Relaxed structures: Fd-3m Ge(100) on Amm2 BaTiO3(100)

1 cell of Ge(100) on 1 of BaTiO3(100), with [01-1] along [011]; the film is strained by +0.4% and +0.2% in the plane and −0.2% along its normal. The learned potential PET-MAD placed the film on the substrate, for up to three pairs of terminations. DFT then relaxed up to 6 Å on each side of the interface, with the rest of the substrate held and the rest of the film rigid, and the same atoms of each slab alone.

The strained slab of Fd-3m Ge(100) alone (Ge16H2), relaxed in r2SCAN+rVV10:
18
Lattice="4.0134 0 0 0.0106 4.0134 0 0 0 35.84" pbc="T T F"
Ge 2.167 0.861 6.99
Ge 0.161 0.053 8.225
Ge 0.169 2.087 9.697
Ge 2.175 2.089 11.128
Ge 2.171 0.085 12.549
Ge 0.165 0.085 13.961
Ge 0.17 2.091 15.372
Ge 2.177 2.091 16.783
Ge 2.171 0.085 18.195
Ge 0.165 0.085 19.606
Ge 0.17 2.091 21.017
Ge 2.177 2.091 22.428
Ge 2.176 0.085 23.841
Ge 0.17 0.086 25.259
Ge 0.175 2.093 26.664
Ge 2.183 2.105 28.037
H 2.185 0.918 28.985
H 2.174 3.304 28.968

The interface (Ba5Ge16H2O15Ti5), relaxed in r2SCAN+rVV10:
43
Lattice="4.0134 0 0 0.0106 4.0134 0 0 0 56" pbc="T T F"
O 2.101 0.146 7.148
O 0.157 2.097 7.146
Ti 1.956 1.95 7.267
Ba 0.008 0.006 9.064
O 2.075 2.068 9.146
O 2.066 0.1 11.133
Ti 1.951 1.947 11.149
O 0.108 2.064 11.133
Ba 0.005 0.005 13.114
O 2.067 2.062 13.114
O 2.055 0.081 15.1
Ti 1.97 1.965 15.1
O 0.087 2.055 15.1
Ba 0.005 0.005 17.085
O 2.067 2.062 17.085
O 2.055 0.081 19.071
Ti 1.97 1.965 19.071
O 0.087 2.055 19.071
Ba 0.009 0.007 21.049
O 2.064 2.062 21.055
O 2.054 0.083 23.046
Ti 1.987 1.968 23.04
O 0.079 2.047 23.055
O 2.058 2.133 25.023
Ba 0.034 3.965 24.984
Ge 2.042 1.568 26.942
Ge 0.035 2.468 28.143
Ge 0.035 0.458 29.594
Ge 2.042 0.419 31.017
Ge 2.047 2.429 32.438
Ge 0.04 2.429 33.849
Ge 0.035 0.422 35.26
Ge 2.042 0.422 36.672
Ge 2.047 2.429 38.083
Ge 0.04 2.429 39.494
Ge 0.035 0.422 40.906
Ge 2.042 0.422 42.317
Ge 2.052 2.429 43.73
Ge 0.046 2.43 45.147
Ge 0.04 0.424 46.552
Ge 2.048 0.436 47.925
H 2.039 1.635 48.857
H 2.06 3.262 48.874
